Relaxed crystal structures

Tl2Hg2ZnSe4 (C2/c), relaxed in r2SCAN+rVV10:
{"group": "C2/c", "cell": {"a": 11.896, "b": 6.756, "c": 13.464, "beta": 117.71}, "sites": [["Tl", "8f", 0.872, 0.6558, 0.4524], ["Zn", "4e", 0, 0.1136, 0.25], ["Hg", "8f", 0.1553, 0.6288, 0.344], ["Se", "8f", 0.1624, 0.3289, 0.2384], ["Se", "8f", 0.0829, 0.9079, 0.4211]]}

MgHgP4 (Pc), relaxed in r2SCAN+rVV10:
{"group": "Pc", "cell": {"a": 5.148, "b": 5.392, "c": 9.855, "beta": 90.12}, "sites": [["Mg", "2a", 0.2606, 0.8417, 0.1529], ["Hg", "2a", 0.7585, 0.6332, 0.8428], ["P", "2a", 0.6035, 0.181, 0.1234], ["P", "2a", 0.1053, 0.2984, 0.8829], ["P", "2a", 0.9082, 0.0126, 0.9968], ["P", "2a", 0.409, 0.4722, 0.01]]}

Tl2Hg3SeS3 (Cc), relaxed in r2SCAN+rVV10:
{"group": "Cc", "cell": {"a": 11.674, "b": 6.807, "c": 13.25, "beta": 117.32}, "sites": [["Tl", "4a", 0.873, 0.6674, 0.451], ["Tl", "4a", 0.1186, 0.6831, 0.0433], ["Hg", "4a", -0.0106, 0.1164, 0.2493], ["Hg", "4a", 0.1549, 0.6382, 0.3501], ["Hg", "4a", 0.8452, 0.6306, 0.1524], ["Se", "4a", 0.1678, 0.3566, 0.2369], ["S", "4a", 0.8205, 0.3595, 0.253], ["S", "4a", 0.0807, 0.8954, 0.4265], ["S", "4a", 0.9066, 0.8934, 0.0707]]}

Tl2Hg3SeS3 (Cc), no spin, relaxed in r2SCAN+rVV10:
{"group": "Cc", "cell": {"a": 11.668, "b": 6.771, "c": 13.328, "beta": 117.05}, "sites": [["Tl", "4a", 0.871, 0.657, 0.451], ["Tl", "4a", 0.1338, 0.6655, 0.0571], ["Hg", "4a", 0.0048, 0.1275, 0.2484], ["Hg", "4a", 0.1667, 0.6304, 0.3523], ["Hg", "4a", 0.8533, 0.6384, 0.1596], ["S", "4a", 0.1819, 0.3574, 0.247], ["S", "4a", 0.8334, 0.3611, 0.2594], ["Se", "4a", 0.09, 0.8981, 0.4332], ["S", "4a", 0.9183, 0.8964, 0.0766]]}

Tl2HgS2 (P21/c), no spin, relaxed in r2SCAN+rVV10:
{"group": "P2_1/c", "cell": {"a": 6.732, "b": 6.701, "c": 7.277, "beta": 122.61}, "sites": [["Hg", "2a", 0, 0, 0], ["S", "4e", 0.2295, 0.1874, 0.3208], ["Tl", "4e", 0.3115, 0.5829, 0.1632]]}
